Relaxed structures from a DFT study of these cases:
- a 2-atom Ti cluster on Mo(110)
- a single Ti adatom on Mo(110)
- a 3-atom Ti cluster on Mo(110)
- a 4-atom Ti cluster on Mo(110)
- a 5-atom Ti cluster on Mo(110)
- a 6-atom Ti cluster on Mo(110)

They can include metastable forms and reference structures, such as a clean host or a free molecule. Learned potentials proposed many of the starting structures, and made any amorphous part.

A slab (Mo96Ti3), relaxed in PBEsol with the first 48 atoms held:
99
Lattice="10.8412 -7.6659 0 7.2275 10.2212 0 0 0 25.0901" pbc="T T F"
Mo 7.227 -5.111 1.991
Mo 9.938 -5.111 1.991
Mo 3.614 -2.555 1.991
Mo 6.324 -2.555 1.991
Mo 9.034 -2.555 1.991
Mo 11.745 -2.555 1.991
Mo 0 0 1.991
Mo 2.71 0 1.991
Mo 5.42 0 1.991
Mo 8.13 0 1.991
Mo 10.841 0 1.991
Mo 13.552 0 1.991
Mo 1.807 2.555 1.991
Mo 4.517 2.555 1.991
Mo 7.227 2.555 1.991
Mo 9.937 2.555 1.991
Mo 12.649 2.555 1.991
Mo 15.359 2.555 1.991
Mo 3.614 5.111 1.991
Mo 6.324 5.111 1.991
Mo 9.035 5.111 1.991
Mo 11.745 5.111 1.991
Mo 5.42 7.666 1.991
Mo 8.13 7.666 1.991
Mo 9.034 -6.388 4.205
Mo 5.42 -3.833 4.205
Mo 8.13 -3.833 4.205
Mo 10.841 -3.833 4.205
Mo 1.807 -1.277 4.205
Mo 4.517 -1.277 4.205
Mo 7.227 -1.278 4.205
Mo 9.938 -1.278 4.205
Mo 12.649 -1.277 4.205
Mo 0.903 1.277 4.205
Mo 3.614 1.277 4.205
Mo 6.324 1.277 4.205
Mo 9.034 1.277 4.205
Mo 11.745 1.277 4.205
Mo 14.455 1.277 4.205
Mo 2.71 3.833 4.205
Mo 5.42 3.833 4.205
Mo 8.13 3.833 4.205
Mo 10.841 3.833 4.205
Mo 13.552 3.833 4.205
Mo 4.517 6.388 4.205
Mo 7.227 6.388 4.205
Mo 9.938 6.388 4.205
Mo 6.324 8.944 4.205
Mo 7.231 -5.113 6.423
Mo 9.939 -5.112 6.42
Mo 12.648 -5.108 6.417
Mo 6.333 -2.561 6.435
Mo 9.038 -2.558 6.423
Mo 11.748 -2.554 6.421
Mo 3.61 -2.542 6.423
Mo 2.704 0.004 6.425
Mo 5.407 -0.001 6.423
Mo 8.124 -0.018 6.417
Mo 10.841 -0.01 6.42
Mo 13.553 -0.001 6.424
Mo 9.952 2.546 6.391
Mo 4.504 2.554 6.418
Mo 7.232 2.552 6.397
Mo 12.657 2.559 6.42
Mo 15.358 2.551 6.421
Mo 18.066 2.554 6.417
Mo 3.615 5.112 6.423
Mo 6.314 5.118 6.415
Mo 9.039 5.108 6.397
Mo 11.759 5.123 6.416
Mo 5.42 7.665 6.423
Mo 8.127 7.678 6.418
Mo 9.04 -6.391 8.541
Mo 11.741 -6.386 8.545
Mo 8.139 -3.839 8.544
Mo 10.845 -3.837 8.541
Mo 4.509 -1.272 8.52
Mo 6.313 1.267 8.541
Mo 9.944 6.402 8.541
Mo 7.258 -1.283 8.551
Mo 9.97 -1.295 8.561
Mo 12.649 -1.27 8.555
Mo 3.586 1.3 8.558
Mo 9.029 1.264 8.616
Mo 11.762 1.265 8.591
Mo 14.448 1.275 8.556
Mo 2.717 3.834 8.553
Mo 5.401 3.843 8.598
Mo 8.125 3.838 8.571
Mo 10.852 3.842 8.617
Mo 13.579 3.808 8.56
Mo 4.519 6.387 8.563
Mo 7.212 6.403 8.599
Mo 12.663 6.361 8.551
Mo 6.325 8.937 8.553
Mo 9.004 8.963 8.558
Ti 7.246 2.53 10.508
Ti 9.065 5.101 10.509
Ti 10.008 2.505 10.565

A slab (Mo96Ti4), relaxed in r2SCAN+rVV10 with the first 48 atoms held:
100
Lattice="10.8887 -7.6995 0 7.2591 10.266 0 0 0 25.2" pbc="T T F"
Mo 7.259 -5.133 2
Mo 9.981 -5.133 2
Mo 3.63 -2.566 2
Mo 6.352 -2.566 2
Mo 9.074 -2.566 2
Mo 11.796 -2.566 2
Mo 0 0 2
Mo 2.722 0 2
Mo 5.444 0 2
Mo 8.166 0 2
Mo 10.889 0 2
Mo 13.611 0 2
Mo 1.815 2.566 2
Mo 4.537 2.566 2
Mo 7.259 2.566 2
Mo 9.981 2.566 2
Mo 12.704 2.566 2
Mo 15.426 2.566 2
Mo 3.63 5.133 2
Mo 6.352 5.133 2
Mo 9.074 5.133 2
Mo 11.796 5.133 2
Mo 5.444 7.7 2
Mo 8.166 7.7 2
Mo 9.074 -6.416 4.223
Mo 5.444 -3.85 4.223
Mo 8.166 -3.85 4.223
Mo 10.889 -3.85 4.223
Mo 1.815 -1.283 4.223
Mo 4.537 -1.283 4.223
Mo 7.259 -1.283 4.223
Mo 9.981 -1.283 4.223
Mo 12.704 -1.283 4.223
Mo 0.907 1.283 4.223
Mo 3.63 1.283 4.223
Mo 6.352 1.283 4.223
Mo 9.074 1.283 4.223
Mo 11.796 1.283 4.223
Mo 14.518 1.283 4.223
Mo 2.722 3.85 4.223
Mo 5.444 3.85 4.223
Mo 8.166 3.85 4.223
Mo 10.889 3.85 4.223
Mo 13.611 3.85 4.223
Mo 4.537 6.416 4.223
Mo 7.259 6.416 4.223
Mo 9.981 6.416 4.223
Mo 6.352 8.983 4.223
Mo 10.889 -7.687 6.449
Mo 7.271 -5.129 6.449
Mo 9.98 -5.135 6.45
Mo 3.634 -2.561 6.436
Mo 6.365 -2.553 6.446
Mo 11.796 -2.567 6.448
Mo 2.73 0.017 6.446
Mo 13.613 0.002 6.45
Mo 16.322 -0.004 6.449
Mo 9.973 2.55 6.446
Mo 12.703 2.554 6.449
Mo 6.339 5.12 6.446
Mo 9.07 5.127 6.436
Mo 11.802 5.128 6.425
Mo 8.16 7.704 6.425
Mo 12.699 -5.13 6.455
Mo 9.078 -2.569 6.455
Mo 14.514 -2.564 6.455
Mo 5.449 0.007 6.455
Mo 8.175 -0.006 6.465
Mo 10.893 -0.003 6.455
Mo 4.529 2.572 6.465
Mo 7.254 2.559 6.455
Mo 15.426 2.567 6.454
Mo 11.767 -6.409 8.606
Mo 8.184 -3.874 8.606
Mo 10.89 -3.848 8.589
Mo 13.595 -3.839 8.587
Mo 4.55 -1.264 8.596
Mo 7.274 -1.306 8.596
Mo 9.997 -1.294 8.587
Mo 12.702 -1.285 8.59
Mo 15.409 -1.259 8.606
Mo 3.603 1.29 8.596
Mo 6.352 1.283 8.572
Mo 9.1 1.277 8.596
Mo 11.824 1.275 8.606
Mo 14.527 1.295 8.612
Mo 17.225 1.294 8.622
Mo 8.153 3.831 8.596
Mo 13.626 3.839 8.622
Mo 16.325 3.838 8.612
Mo 5.429 3.873 8.596
Mo 9.981 6.416 8.64
Mo 5.458 -3.835 8.652
Mo 1.824 -1.266 8.652
Mo 10.879 3.832 8.652
Mo 7.245 6.401 8.652
Ti 11.922 5.044 10.633
Ti 8.04 7.788 10.632
Ti 9.1 5.17 10.659
Ti 10.862 7.663 10.658

A slab (Mo96Ti4, net moment 4.2 μB), relaxed in r2SCAN+rVV10 with the first 48 atoms held:
100
Lattice="10.8887 -7.6995 0 7.2591 10.266 0 0 0 25.2" pbc="T T F"
Mo 7.259 -5.133 2
Mo 9.981 -5.133 2
Mo 3.63 -2.566 2
Mo 6.352 -2.566 2
Mo 9.074 -2.566 2
Mo 11.796 -2.566 2
Mo 0 0 2
Mo 2.722 0 2
Mo 5.444 0 2
Mo 8.166 0 2
Mo 10.889 0 2
Mo 13.611 0 2
Mo 1.815 2.566 2
Mo 4.537 2.566 2
Mo 7.259 2.566 2
Mo 9.981 2.566 2
Mo 12.704 2.566 2
Mo 15.426 2.566 2
Mo 3.63 5.133 2
Mo 6.352 5.133 2
Mo 9.074 5.133 2
Mo 11.796 5.133 2
Mo 5.444 7.7 2
Mo 8.166 7.7 2
Mo 9.074 -6.416 4.223
Mo 5.444 -3.85 4.223
Mo 8.166 -3.85 4.223
Mo 10.889 -3.85 4.223
Mo 1.815 -1.283 4.223
Mo 4.537 -1.283 4.223
Mo 7.259 -1.283 4.223
Mo 9.981 -1.283 4.223
Mo 12.704 -1.283 4.223
Mo 0.907 1.283 4.223
Mo 3.63 1.283 4.223
Mo 6.352 1.283 4.223
Mo 9.074 1.283 4.223
Mo 11.796 1.283 4.223
Mo 14.518 1.283 4.223
Mo 2.722 3.85 4.223
Mo 5.444 3.85 4.223
Mo 8.166 3.85 4.223
Mo 10.889 3.85 4.223
Mo 13.611 3.85 4.223
Mo 4.537 6.416 4.223
Mo 7.259 6.416 4.223
Mo 9.981 6.416 4.223
Mo 6.352 8.983 4.223
Mo 7.275 -5.123 6.444
Mo 3.625 -2.555 6.449
Mo 10.885 -0.018 6.445
Mo 13.607 -0.01 6.448
Mo 7.247 2.567 6.449
Mo 9.982 2.56 6.429
Mo 12.712 2.56 6.425
Mo 15.434 2.573 6.448
Mo 9.069 5.136 6.442
Mo 11.803 5.134 6.429
Mo 9.985 -5.131 6.454
Mo 6.351 -2.555 6.455
Mo 9.081 -2.572 6.463
Mo 11.796 -2.57 6.454
Mo 2.721 -0.002 6.451
Mo 5.44 0.003 6.454
Mo 8.155 -0.004 6.455
Mo 1.815 2.566 6.454
Mo 4.538 2.568 6.451
Mo 3.632 5.134 6.455
Mo 6.351 5.134 6.454
Mo 5.445 7.699 6.458
Mo 8.165 7.7 6.454
Mo 7.259 10.264 6.455
Mo 11.793 -6.416 8.584
Mo 8.174 -3.874 8.599
Mo 10.895 -3.854 8.589
Mo 5.454 -3.826 8.574
Mo 13.61 -3.847 8.584
Mo 4.508 -1.271 8.608
Mo 7.256 -1.28 8.571
Mo 10.006 -1.282 8.599
Mo 12.735 -1.289 8.608
Mo 15.428 -1.272 8.6
Mo 3.635 1.28 8.588
Mo 6.331 1.307 8.608
Mo 9.055 1.267 8.575
Mo 14.521 1.281 8.626
Mo 17.231 1.277 8.6
Mo 10.893 3.848 8.628
Mo 16.348 3.823 8.607
Mo 5.455 3.851 8.597
Mo 8.162 3.854 8.634
Mo 7.264 6.413 8.6
Mo 9.977 6.419 8.634
Mo 9.077 8.972 8.596
Mo 11.777 1.263 8.655
Mo 13.623 3.873 8.655
Ti 12.813 2.487 10.697
Ti 10.029 2.584 10.677
Ti 11.798 5.083 10.674
Ti 11.419 3.478 12.857

A slab (Mo96Ti4), relaxed in RPBE with the first 48 atoms held:
100
Lattice="10.9981 -7.7769 0 7.3321 10.3691 0 0 0 25.4533" pbc="T T F"
Mo 7.332 -5.185 2.02
Mo 10.081 -5.185 2.02
Mo 3.667 -2.592 2.02
Mo 6.416 -2.592 2.02
Mo 9.165 -2.592 2.02
Mo 11.915 -2.592 2.02
Mo 0 0 2.02
Mo 2.749 0 2.02
Mo 5.499 0 2.02
Mo 8.248 0 2.02
Mo 10.998 0 2.02
Mo 13.748 0 2.02
Mo 1.833 2.592 2.02
Mo 4.583 2.592 2.02
Mo 7.332 2.592 2.02
Mo 10.081 2.592 2.02
Mo 12.832 2.592 2.02
Mo 15.581 2.592 2.02
Mo 3.667 5.185 2.02
Mo 6.416 5.185 2.02
Mo 9.165 5.185 2.02
Mo 11.915 5.185 2.02
Mo 5.499 7.777 2.02
Mo 8.248 7.777 2.02
Mo 9.165 -6.481 4.265
Mo 5.499 -3.889 4.265
Mo 8.248 -3.889 4.265
Mo 10.998 -3.889 4.265
Mo 1.833 -1.296 4.265
Mo 4.583 -1.296 4.265
Mo 7.332 -1.296 4.265
Mo 10.081 -1.296 4.265
Mo 12.832 -1.296 4.265
Mo 0.916 1.296 4.265
Mo 3.667 1.296 4.265
Mo 6.416 1.296 4.265
Mo 9.165 1.296 4.265
Mo 11.915 1.296 4.265
Mo 14.664 1.296 4.265
Mo 2.749 3.889 4.265
Mo 5.499 3.889 4.265
Mo 8.248 3.889 4.265
Mo 10.998 3.889 4.265
Mo 13.748 3.889 4.265
Mo 4.583 6.48 4.265
Mo 7.332 6.48 4.265
Mo 10.081 6.48 4.265
Mo 6.416 9.073 4.265
Mo 10.998 -7.765 6.515
Mo 7.343 -5.181 6.515
Mo 10.079 -5.188 6.514
Mo 12.826 -5.183 6.521
Mo 3.67 -2.587 6.501
Mo 6.428 -2.577 6.51
Mo 9.168 -2.597 6.521
Mo 11.915 -2.592 6.512
Mo 14.661 -2.588 6.521
Mo 2.76 0.016 6.51
Mo 5.504 0.007 6.524
Mo 8.257 -0.006 6.531
Mo 11.003 -0.002 6.521
Mo 13.75 0.003 6.514
Mo 16.486 -0.004 6.515
Mo 4.574 2.598 6.531
Mo 7.327 2.585 6.523
Mo 10.072 2.576 6.51
Mo 12.831 2.58 6.515
Mo 15.581 2.592 6.518
Mo 6.403 5.17 6.51
Mo 9.161 5.179 6.501
Mo 11.919 5.181 6.49
Mo 8.244 7.78 6.49
Mo 6.416 1.296 8.647
Mo 11.886 -6.47 8.683
Mo 5.513 -3.879 8.739
Mo 8.268 -3.912 8.683
Mo 11 -3.885 8.666
Mo 13.732 -3.877 8.664
Mo 1.837 -1.28 8.739
Mo 4.591 -1.285 8.684
Mo 7.345 -1.319 8.668
Mo 10.098 -1.308 8.664
Mo 12.829 -1.299 8.666
Mo 15.561 -1.272 8.683
Mo 3.64 1.301 8.669
Mo 9.191 1.291 8.669
Mo 11.943 1.286 8.683
Mo 14.672 1.307 8.691
Mo 17.396 1.309 8.707
Mo 5.486 3.911 8.669
Mo 8.241 3.877 8.684
Mo 10.994 3.872 8.739
Mo 13.765 3.876 8.707
Mo 16.49 3.878 8.69
Mo 7.318 6.472 8.739
Mo 10.081 6.481 8.728
Ti 12.05 5.089 10.711
Ti 8.114 7.872 10.711
Ti 9.207 5.244 10.764
Ti 10.956 7.717 10.764

A slab (Mo96Ti4), relaxed in PBEsol with the first 48 atoms held:
100
Lattice="10.8412 -7.6659 0 7.2275 10.2212 0 0 0 25.0901" pbc="T T F"
Mo 7.227 -5.111 1.991
Mo 9.938 -5.111 1.991
Mo 3.614 -2.555 1.991
Mo 6.324 -2.555 1.991
Mo 9.034 -2.555 1.991
Mo 11.745 -2.555 1.991
Mo 0 0 1.991
Mo 2.71 0 1.991
Mo 5.42 0 1.991
Mo 8.13 0 1.991
Mo 10.841 0 1.991
Mo 13.552 0 1.991
Mo 1.807 2.555 1.991
Mo 4.517 2.555 1.991
Mo 7.227 2.555 1.991
Mo 9.937 2.555 1.991
Mo 12.649 2.555 1.991
Mo 15.359 2.555 1.991
Mo 3.614 5.111 1.991
Mo 6.324 5.111 1.991
Mo 9.035 5.111 1.991
Mo 11.745 5.111 1.991
Mo 5.42 7.666 1.991
Mo 8.13 7.666 1.991
Mo 9.034 -6.388 4.205
Mo 5.42 -3.833 4.205
Mo 8.13 -3.833 4.205
Mo 10.841 -3.833 4.205
Mo 1.807 -1.277 4.205
Mo 4.517 -1.277 4.205
Mo 7.227 -1.278 4.205
Mo 9.938 -1.278 4.205
Mo 12.649 -1.277 4.205
Mo 0.903 1.277 4.205
Mo 3.614 1.277 4.205
Mo 6.324 1.277 4.205
Mo 9.034 1.277 4.205
Mo 11.745 1.277 4.205
Mo 14.455 1.277 4.205
Mo 2.71 3.833 4.205
Mo 5.42 3.833 4.205
Mo 8.13 3.833 4.205
Mo 10.841 3.833 4.205
Mo 13.552 3.833 4.205
Mo 4.517 6.388 4.205
Mo 7.227 6.388 4.205
Mo 9.938 6.388 4.205
Mo 6.324 8.944 4.205
Mo 10.839 -7.654 6.419
Mo 7.239 -5.109 6.419
Mo 9.936 -5.114 6.417
Mo 12.643 -5.11 6.424
Mo 3.616 -2.552 6.406
Mo 9.037 -2.56 6.424
Mo 11.745 -2.555 6.414
Mo 14.453 -2.551 6.424
Mo 6.334 -2.545 6.415
Mo 2.717 0.013 6.415
Mo 5.424 0.004 6.429
Mo 8.139 -0.005 6.433
Mo 10.846 -0.001 6.424
Mo 13.554 0.003 6.417
Mo 16.25 -0.002 6.419
Mo 9.931 2.542 6.415
Mo 12.65 2.544 6.419
Mo 4.51 2.561 6.433
Mo 7.224 2.551 6.428
Mo 15.358 2.555 6.422
Mo 6.314 5.1 6.415
Mo 9.032 5.107 6.406
Mo 11.752 5.105 6.394
Mo 8.123 7.671 6.394
Mo 10.844 -3.829 8.542
Mo 13.537 -3.823 8.541
Mo 7.243 -1.299 8.547
Mo 9.952 -1.288 8.541
Mo 12.646 -1.281 8.542
Mo 3.589 1.285 8.547
Mo 6.324 1.278 8.526
Mo 9.059 1.27 8.547
Mo 5.405 3.854 8.547
Mo 11.717 -6.376 8.561
Mo 8.152 -3.855 8.561
Mo 5.438 -3.823 8.606
Mo 1.811 -1.258 8.606
Mo 4.527 -1.264 8.561
Mo 15.338 -1.256 8.561
Mo 11.772 1.265 8.56
Mo 14.46 1.285 8.567
Mo 17.146 1.291 8.583
Mo 8.121 3.819 8.561
Mo 10.837 3.813 8.606
Mo 13.571 3.819 8.583
Mo 16.256 3.825 8.567
Mo 7.211 6.378 8.606
Mo 9.938 6.388 8.59
Ti 11.861 5.029 10.54
Ti 8.015 7.747 10.54
Ti 9.074 5.167 10.59
Ti 10.801 7.609 10.59

A slab (Mo96Ti4, net moment 2.8 μB), relaxed in RPBE with the first 48 atoms held:
100
Lattice="10.9981 -7.7769 0 7.3321 10.3691 0 0 0 25.4533" pbc="T T F"
Mo 7.332 -5.185 2.02
Mo 10.081 -5.185 2.02
Mo 3.667 -2.592 2.02
Mo 6.416 -2.592 2.02
Mo 9.165 -2.592 2.02
Mo 11.915 -2.592 2.02
Mo 0 0 2.02
Mo 2.749 0 2.02
Mo 5.499 0 2.02
Mo 8.248 0 2.02
Mo 10.998 0 2.02
Mo 13.748 0 2.02
Mo 1.833 2.592 2.02
Mo 4.583 2.592 2.02
Mo 7.332 2.592 2.02
Mo 10.081 2.592 2.02
Mo 12.832 2.592 2.02
Mo 15.581 2.592 2.02
Mo 3.667 5.185 2.02
Mo 6.416 5.185 2.02
Mo 9.165 5.185 2.02
Mo 11.915 5.185 2.02
Mo 5.499 7.777 2.02
Mo 8.248 7.777 2.02
Mo 9.165 -6.481 4.265
Mo 5.499 -3.889 4.265
Mo 8.248 -3.889 4.265
Mo 10.998 -3.889 4.265
Mo 1.833 -1.296 4.265
Mo 4.583 -1.296 4.265
Mo 7.332 -1.296 4.265
Mo 10.081 -1.296 4.265
Mo 12.832 -1.296 4.265
Mo 0.916 1.296 4.265
Mo 3.667 1.296 4.265
Mo 6.416 1.296 4.265
Mo 9.165 1.296 4.265
Mo 11.915 1.296 4.265
Mo 14.664 1.296 4.265
Mo 2.749 3.889 4.265
Mo 5.499 3.889 4.265
Mo 8.248 3.889 4.265
Mo 10.998 3.889 4.265
Mo 13.748 3.889 4.265
Mo 4.583 6.48 4.265
Mo 7.332 6.48 4.265
Mo 10.081 6.48 4.265
Mo 6.416 9.073 4.265
Mo 7.345 -5.176 6.513
Mo 10.085 -5.184 6.519
Mo 3.663 -2.581 6.514
Mo 6.414 -2.583 6.522
Mo 9.172 -2.597 6.528
Mo 11.915 -2.595 6.519
Mo 2.748 -0.001 6.516
Mo 5.496 0.003 6.519
Mo 8.24 -0.001 6.522
Mo 10.994 -0.015 6.512
Mo 13.744 -0.008 6.515
Mo 1.835 2.591 6.518
Mo 4.583 2.594 6.516
Mo 7.32 2.591 6.514
Mo 10.082 2.584 6.495
Mo 12.839 2.587 6.49
Mo 15.586 2.599 6.515
Mo 3.67 5.186 6.52
Mo 6.416 5.185 6.52
Mo 9.16 5.188 6.505
Mo 11.922 5.187 6.495
Mo 5.501 7.775 6.521
Mo 8.248 7.776 6.52
Mo 7.332 10.365 6.52
Mo 5.507 -3.87 8.668
Mo 8.255 -3.911 8.675
Mo 11.007 -3.895 8.664
Mo 4.559 -1.288 8.681
Mo 7.326 -1.292 8.654
Mo 10.105 -1.294 8.675
Mo 12.857 -1.301 8.683
Mo 15.582 -1.287 8.677
Mo 0.918 1.296 8.664
Mo 3.664 1.297 8.665
Mo 6.4 1.315 8.681
Mo 9.15 1.282 8.668
Mo 11.893 1.279 8.737
Mo 14.671 1.291 8.693
Mo 17.406 1.292 8.678
Mo 2.75 3.887 8.664
Mo 5.507 3.89 8.674
Mo 8.245 3.891 8.709
Mo 10.999 3.888 8.702
Mo 13.757 3.914 8.737
Mo 16.511 3.865 8.682
Mo 7.338 6.477 8.677
Mo 10.078 6.484 8.709
Mo 9.166 9.065 8.674
Ti 12.935 2.518 10.808
Ti 10.123 2.649 10.797
Ti 11.872 5.126 10.796
Ti 11.605 3.457 12.915

A slab (Mo96Ti4, net moment 2.2 μB), relaxed in PBEsol with the first 48 atoms held:
100
Lattice="10.8412 -7.6659 0 7.2275 10.2212 0 0 0 25.0901" pbc="T T F"
Mo 7.227 -5.111 1.991
Mo 9.938 -5.111 1.991
Mo 3.614 -2.555 1.991
Mo 6.324 -2.555 1.991
Mo 9.034 -2.555 1.991
Mo 11.745 -2.555 1.991
Mo 0 0 1.991
Mo 2.71 0 1.991
Mo 5.42 0 1.991
Mo 8.13 0 1.991
Mo 10.841 0 1.991
Mo 13.552 0 1.991
Mo 1.807 2.555 1.991
Mo 4.517 2.555 1.991
Mo 7.227 2.555 1.991
Mo 9.937 2.555 1.991
Mo 12.649 2.555 1.991
Mo 15.359 2.555 1.991
Mo 3.614 5.111 1.991
Mo 6.324 5.111 1.991
Mo 9.035 5.111 1.991
Mo 11.745 5.111 1.991
Mo 5.42 7.666 1.991
Mo 8.13 7.666 1.991
Mo 9.034 -6.388 4.205
Mo 5.42 -3.833 4.205
Mo 8.13 -3.833 4.205
Mo 10.841 -3.833 4.205
Mo 1.807 -1.277 4.205
Mo 4.517 -1.277 4.205
Mo 7.227 -1.278 4.205
Mo 9.938 -1.278 4.205
Mo 12.649 -1.277 4.205
Mo 0.903 1.277 4.205
Mo 3.614 1.277 4.205
Mo 6.324 1.277 4.205
Mo 9.034 1.277 4.205
Mo 11.745 1.277 4.205
Mo 14.455 1.277 4.205
Mo 2.71 3.833 4.205
Mo 5.42 3.833 4.205
Mo 8.13 3.833 4.205
Mo 10.841 3.833 4.205
Mo 13.552 3.833 4.205
Mo 4.517 6.388 4.205
Mo 7.227 6.388 4.205
Mo 9.938 6.388 4.205
Mo 6.324 8.944 4.205
Mo 7.238 -5.104 6.42
Mo 9.94 -5.111 6.423
Mo 9.04 -2.559 6.434
Mo 11.745 -2.558 6.423
Mo 3.611 -2.544 6.418
Mo 6.321 -2.548 6.427
Mo 2.708 -0.001 6.419
Mo 5.417 0.002 6.423
Mo 8.123 0 6.427
Mo 10.839 -0.012 6.42
Mo 13.55 -0.008 6.419
Mo 12.659 2.548 6.392
Mo 1.808 2.555 6.419
Mo 4.518 2.558 6.419
Mo 7.216 2.554 6.418
Mo 9.939 2.55 6.4
Mo 15.365 2.56 6.419
Mo 3.618 5.112 6.422
Mo 6.324 5.111 6.422
Mo 9.027 5.116 6.408
Mo 11.75 5.111 6.4
Mo 5.424 7.663 6.422
Mo 8.13 7.666 6.422
Mo 7.227 10.217 6.422
Mo 5.425 -3.817 8.548
Mo 10.848 -3.837 8.542
Mo 7.22 -1.273 8.533
Mo 0.905 1.278 8.542
Mo 3.612 1.279 8.542
Mo 9.021 1.268 8.547
Mo 2.711 3.832 8.541
Mo 8.139 -3.854 8.554
Mo 4.494 -1.267 8.558
Mo 9.961 -1.277 8.554
Mo 12.675 -1.287 8.559
Mo 15.361 -1.272 8.555
Mo 6.307 1.296 8.559
Mo 11.73 1.262 8.607
Mo 14.47 1.267 8.558
Mo 17.161 1.274 8.555
Mo 5.425 3.836 8.551
Mo 8.123 3.843 8.58
Mo 10.841 3.833 8.565
Mo 16.28 3.81 8.559
Mo 13.561 3.852 8.607
Mo 7.229 6.387 8.555
Mo 9.926 6.392 8.58
Mo 9.033 8.938 8.551
Ti 12.752 2.482 10.629
Ti 9.953 2.604 10.616
Ti 11.706 5.081 10.617
Ti 11.41 3.428 12.585

A slab (Mo96Ti5, net moment 1.5 μB), relaxed in r2SCAN+rVV10 with the first 48 atoms held:
101
Lattice="10.8887 -7.6995 0 7.2591 10.266 0 0 0 25.2" pbc="T T F"
Mo 7.259 -5.133 2
Mo 9.981 -5.133 2
Mo 3.63 -2.566 2
Mo 6.352 -2.566 2
Mo 9.074 -2.566 2
Mo 11.796 -2.566 2
Mo 0 0 2
Mo 2.722 0 2
Mo 5.444 0 2
Mo 8.166 0 2
Mo 10.889 0 2
Mo 13.611 0 2
Mo 1.815 2.566 2
Mo 4.537 2.566 2
Mo 7.259 2.566 2
Mo 9.981 2.566 2
Mo 12.704 2.566 2
Mo 15.426 2.566 2
Mo 3.63 5.133 2
Mo 6.352 5.133 2
Mo 9.074 5.133 2
Mo 11.796 5.133 2
Mo 5.444 7.7 2
Mo 8.166 7.7 2
Mo 9.074 -6.416 4.223
Mo 5.444 -3.85 4.223
Mo 8.166 -3.85 4.223
Mo 10.889 -3.85 4.223
Mo 1.815 -1.283 4.223
Mo 4.537 -1.283 4.223
Mo 7.259 -1.283 4.223
Mo 9.981 -1.283 4.223
Mo 12.704 -1.283 4.223
Mo 0.907 1.283 4.223
Mo 3.63 1.283 4.223
Mo 6.352 1.283 4.223
Mo 9.074 1.283 4.223
Mo 11.796 1.283 4.223
Mo 14.518 1.283 4.223
Mo 2.722 3.85 4.223
Mo 5.444 3.85 4.223
Mo 8.166 3.85 4.223
Mo 10.889 3.85 4.223
Mo 13.611 3.85 4.223
Mo 4.537 6.416 4.223
Mo 7.259 6.416 4.223
Mo 9.981 6.416 4.223
Mo 6.352 8.983 4.223
Mo 9.981 -5.144 6.448
Mo 6.346 -2.571 6.436
Mo 9.082 -2.57 6.421
Mo 0.001 0.001 6.449
Mo 5.438 -0.004 6.428
Mo 8.177 0 6.436
Mo 4.526 2.576 6.441
Mo 7.263 2.568 6.427
Mo 6.35 5.147 6.448
Mo 14.509 5.115 6.442
Mo 5.444 7.698 6.446
Mo 12.702 -5.132 6.453
Mo 11.809 -2.562 6.45
Mo 2.71 -0.005 6.455
Mo 10.895 0.017 6.453
Mo 13.614 -0.003 6.458
Mo 9.993 2.574 6.455
Mo 12.711 2.561 6.465
Mo 15.429 2.563 6.455
Mo 3.628 5.13 6.453
Mo 9.072 5.147 6.453
Mo 11.795 5.123 6.46
Mo 8.161 7.704 6.455
Mo 10.874 7.694 6.452
Mo 9.105 -6.424 8.605
Mo 11.798 -6.411 8.61
Mo 8.158 -3.874 8.646
Mo 10.901 -3.853 8.623
Mo 1.801 -1.261 8.612
Mo 7.264 -1.289 8.643
Mo 12.719 -1.306 8.61
Mo 3.595 1.298 8.628
Mo 6.343 1.294 8.618
Mo 11.813 1.257 8.599
Mo 14.535 1.273 8.59
Mo 2.716 3.841 8.621
Mo 10.91 3.841 8.593
Mo 13.641 3.844 8.598
Mo 5.429 3.856 8.641
Mo 8.173 3.87 8.581
Mo 4.536 6.408 8.599
Mo 7.221 6.428 8.605
Mo 9.954 6.429 8.589
Mo 12.691 6.401 8.595
Mo 6.348 8.977 8.591
Mo 4.521 -1.301 8.653
Mo 10.002 -1.263 8.65
Mo 9.082 1.323 8.66
Ti 9.211 -2.705 10.626
Ti 7.191 2.649 10.61
Ti 6.379 -2.564 10.659
Ti 8.129 -0.09 10.72
Ti 5.362 0.11 10.66
